Relaxed crystal structures

Y2CrSbO7 (Imma), relaxed in HSE06:
{"group": "Imma", "cell": {"a": 7.169, "b": 7.232, "c": 10.127}, "sites": [["Y", "4a", 0, 0, 0], ["Y", "4c", 0.25, 0.25, 0.25], ["Cr", "4d", 0.25, 0.25, 0.75], ["Sb", "4b", 0, 0, 0.5], ["O", "4e", 0, 0.25, 0.1278], ["O", "4e", 0, 0.25, 0.42], ["O", "4e", 0, 0.25, 0.8383], ["O", "16j", 0.2034, 0.0388, 0.626]]}

Fe2B2O5 (P-1), relaxed in HSE06:
{"group": "P-1", "cell": {"a": 3.281, "b": 6.127, "c": 9.37, "alpha": 104.32, "beta": 91.12, "gamma": 91.53}, "sites": [["Fe", "2i", 0.2381, 0.3636, 0.101], ["Fe", "2i", 0.2645, 0.789, 0.6366], ["B", "2i", 0.3027, 0.3198, 0.6456], ["B", "2i", 0.3396, 0.8755, 0.1687], ["O", "2i", 0.2205, 0.0875, 0.179], ["O", "2i", 0.2384, 0.2722, 0.4989], ["O", "2i", 0.2557, 0.5258, 0.7385], ["O", "2i", 0.2629, 0.6904, 0.0566], ["O", "2i", 0.4321, 0.141, 0.7042]]}

La2FeCrO6 (P21/c), relaxed in HSE06:
{"group": "P2_1/c", "cell": {"a": 5.515, "b": 5.539, "c": 9.557, "beta": 125.27}, "sites": [["La", "4e", 0.243, 0.0328, 0.7501], ["Fe", "2a", 0, 0, 0], ["Cr", "2d", 0.5, 0, 0.5], ["O", "4e", 0.1787, 0.2142, 0.4599], ["O", "4e", 0.2458, 0.7182, 0.4599], ["O", "4e", 0.3271, 0.0153, 0.2521]]}

V3MoO6 (R3), relaxed in HSE06:
{"group": "R3", "cell": {"a": 5.054, "c": 14.109}, "sites": [["V", "3a", 0, 0, 0], ["V", "3a", 0, 0, 0.197], ["V", "3a", 0, 0, 0.5016], ["Mo", "3a", 0, 0, 0.694], ["O", "9b", 0.0024, 0.6851, 0.5969], ["O", "9b", 0.0093, 0.3064, 0.0995]]}

V3MoO6 (C2), relaxed in HSE06:
{"group": "C2", "cell": {"a": 9.71, "b": 5.079, "c": 8.788, "beta": 106.62}, "sites": [["Mo", "4c", 0.1381, 0, 0.0461], ["V", "4c", 0.1496, 0.4974, 0.5518], ["V", "4c", 0.8981, -0.0049, 0.3083], ["V", "4c", 0.6028, -0.006, 0.2068], ["O", "2a", 0, 0.3336, 0], ["O", "4c", -0.0006, 0.8392, 0.1681], ["O", "2b", 0, 0.8073, 0.5], ["O", "4c", -0.0033, 0.3459, 0.6475], ["O", "4c", 0.7499, 0.6842, 0.2554], ["O", "4c", 0.7493, 0.1461, 0.4037], ["O", "4c", 0.7513, 0.148, 0.1065]]}

CdMnSnO4 (Imma), relaxed in HSE06:
{"group": "Imma", "cell": {"a": 6.304, "b": 6.398, "c": 9.199}, "sites": [["Cd", "4e", 0, 0.25, 0.6408], ["Mn", "4c", 0.25, 0.25, 0.25], ["Sn", "4a", 0, 0, 0], ["O", "8h", 0, 0.023, 0.22], ["O", "8i", 0.2184, 0.25, 0.0037]]}

CdMnSnO4 (P4122), relaxed in HSE06:
{"group": "P4_122", "cell": {"a": 6.426, "c": 8.973}, "sites": [["Cd", "4c", 0.2494, 0.2494, 0.375], ["Mn", "4a", 0, 0.2379, 0], ["Sn", "4b", 0.5, 0.246, 0], ["O", "8d", 0.9653, 0.2639, 0.244], ["O", "8d", 0.5263, 0.2656, 0.2309]]}

CaVSiO5 (C2/c), relaxed in HSE06:
{"group": "C2/c", "cell": {"a": 6.548, "b": 8.651, "c": 6.907, "beta": 113.63}, "sites": [["Ca", "4e", 0, 0.3306, 0.25], ["V", "4a", 0, 0, 0], ["Si", "4e", 0, 0.6818, 0.25], ["O", "4e", 0, 0.0617, 0.25], ["O", "8f", 0.1006, 0.2113, 0.6134], ["O", "8f", 0.187, 0.4355, 0.9082]]}

CaVSiO5 (P21/c), relaxed in HSE06:
{"group": "P2_1/c", "cell": {"a": 6.547, "b": 8.647, "c": 7.017, "beta": 114.2}, "sites": [["Ca", "4e", 0.7511, 0.0834, 0.2614], ["V", "4e", 0.7483, 0.7572, 0.0223], ["Si", "4e", 0.7507, 0.4335, 0.2529], ["O", "4e", 0.7532, 0.8153, 0.2501], ["O", "4e", 0.8494, 0.96, 0.6164], ["O", "4e", 0.6461, 0.5398, 0.3839], ["O", "4e", 0.9394, 0.1832, 0.9114], ["O", "4e", 0.564, 0.3142, 0.0965]]}
